Relaxed structures: P-6m2 MoC(10-10) on P-3m1 La2O3(0001)

5 cells of MoC(10-10) on 3 of La2O3(0001), with [1-213] along [11-20]; the film is strained by +1.2% and −3.6% in the plane and +0.7% along its normal. The learned potential PET-MAD placed the film on the substrate, for up to three pairs of terminations. DFT then relaxed up to 6 Å on each side of the interface, with the rest of the substrate held and the rest of the film rigid, and the same atoms of each slab alone.

The interface (25 C, 18 La, 25 Mo and 27 O atoms), relaxed in r2SCAN+rVV10:
95
Lattice="3.9241 0 0 -1.9621 10.1951 0 0 0 43.2" pbc="T T F"
O -0.001 2.262 7.023
O 1.961 5.66 7.023
O -0.001 9.059 7.023
La 1.959 1.127 7.651
La -0.003 4.525 7.651
La 1.959 7.924 7.651
O 0.003 0.007 9.186
O 1.965 3.405 9.186
O 0.003 6.803 9.186
La -0.003 2.263 10.681
La 1.959 5.662 10.681
La -0.003 9.06 10.681
O 1.964 1.134 11.354
O 0.002 4.532 11.354
O 1.964 7.931 11.354
O 0 2.266 13.12
O 1.962 5.664 13.12
O 0 9.062 13.12
La 1.962 1.133 13.778
La 0 4.531 13.778
La 1.962 7.929 13.778
O 0 0 15.268
O 1.962 3.398 15.268
O 0 6.797 15.268
La 0 2.266 16.759
La 1.962 5.664 16.759
La 0 9.062 16.759
O 1.962 1.133 17.417
O 0 4.531 17.417
O 1.962 7.929 17.417
O -0.003 2.269 19.162
O 1.963 5.691 19.178
O -0.001 9.023 19.388
La 0.001 4.541 19.837
La 1.959 1.161 19.858
La 1.961 7.871 19.984
O -0.012 0.481 21.478
O 1.956 3.426 21.452
O 0.006 6.276 21.476
O 1.977 8.111 22.486
La -0.012 2.4 22.779
La 1.963 5.835 22.919
La 0.012 9.261 23.043
O 1.942 1.557 23.845
O -0.005 4.476 23.95
C 1.945 1.841 25.249
C -0.008 3.999 25.296
C -0.015 7.991 25.374
C 1.95 10.076 25.385
C 1.946 5.928 25.511
Mo -0.018 1.868 26.136
Mo 1.947 8.02 26.133
Mo 1.954 3.958 26.156
Mo -0.014 6.003 26.193
Mo -0.018 10.027 26.194
C 2.927 0.875 27.832
C 0.967 2.91 27.806
C 2.932 4.948 27.844
C 0.963 6.991 27.843
C -1.006 9.024 27.838
Mo 0.963 0.873 28.689
Mo 2.929 2.911 28.68
Mo 0.969 4.948 28.691
Mo -0.996 6.99 28.692
Mo 0.963 9.028 28.69
C 1.946 1.89 30.363
C -0.016 3.929 30.363
C 1.946 5.968 30.363
C -0.016 8.008 30.363
C 1.946 10.046 30.363
Mo -0.018 1.894 31.22
Mo 1.944 3.933 31.22
Mo -0.018 5.972 31.22
Mo 1.945 8.011 31.22
Mo -0.018 10.05 31.22
C 2.924 0.871 32.9
C 0.963 2.91 32.9
C 2.925 4.949 32.9
C 0.963 6.988 32.9
C -1 9.027 32.9
Mo 0.964 0.875 33.756
Mo 2.926 2.914 33.756
Mo 0.964 4.953 33.756
Mo -0.998 6.992 33.756
Mo 0.964 9.031 33.756
C 1.947 1.89 35.473
C -0.015 3.929 35.473
C 1.947 5.968 35.473
C -0.015 8.007 35.473
C 1.947 10.046 35.473
Mo -0.013 1.893 36.204
Mo 1.949 3.932 36.204
Mo -0.013 5.971 36.204
Mo 1.949 8.01 36.204
Mo -0.013 10.049 36.204

The strained slab of P-6m2 MoC(10-10) alone (25 C and 25 Mo atoms), relaxed in r2SCAN+rVV10:
50
Lattice="3.9241 0 0 -1.9621 10.1951 0 0 0 24" pbc="T T F"
C 1.941 1.922 6.625
C -0.021 3.962 6.625
C 1.941 6 6.625
C -0.021 8.04 6.624
C 1.941 10.079 6.624
Mo -0.02 1.923 7.238
Mo 1.942 3.962 7.238
Mo -0.02 6.001 7.238
Mo 1.942 8.04 7.238
Mo -0.02 10.079 7.238
C 2.922 0.903 8.951
C 0.96 2.942 8.951
C 2.922 4.981 8.951
C 0.96 7.02 8.951
C -1.002 9.059 8.951
Mo 0.96 0.903 9.789
Mo 2.922 2.942 9.789
Mo 0.96 4.981 9.789
Mo -1.002 7.02 9.789
Mo 0.96 9.059 9.789
C 1.942 1.92 11.464
C -0.02 3.959 11.464
C 1.942 5.998 11.464
C -0.02 8.037 11.464
C 1.942 10.076 11.464
Mo -0.021 1.924 12.322
Mo 1.941 3.963 12.322
Mo -0.021 6.002 12.322
Mo 1.941 8.041 12.322
Mo -0.021 10.08 12.322
C 2.921 0.901 14.001
C 0.959 2.94 14.001
C 2.921 4.979 14.001
C 0.959 7.018 14.001
C -1.003 9.057 14.001
Mo 0.961 0.905 14.857
Mo 2.923 2.944 14.857
Mo 0.961 4.983 14.857
Mo -1.001 7.022 14.857
Mo 0.961 9.061 14.857
C 1.943 1.92 16.575
C -0.019 3.959 16.575
C 1.943 5.998 16.575
C -0.019 8.037 16.575
C 1.943 10.076 16.575
Mo -0.017 1.923 17.305
Mo 1.946 3.962 17.305
Mo -0.017 6.001 17.305
Mo 1.946 8.04 17.305
Mo -0.017 10.079 17.305
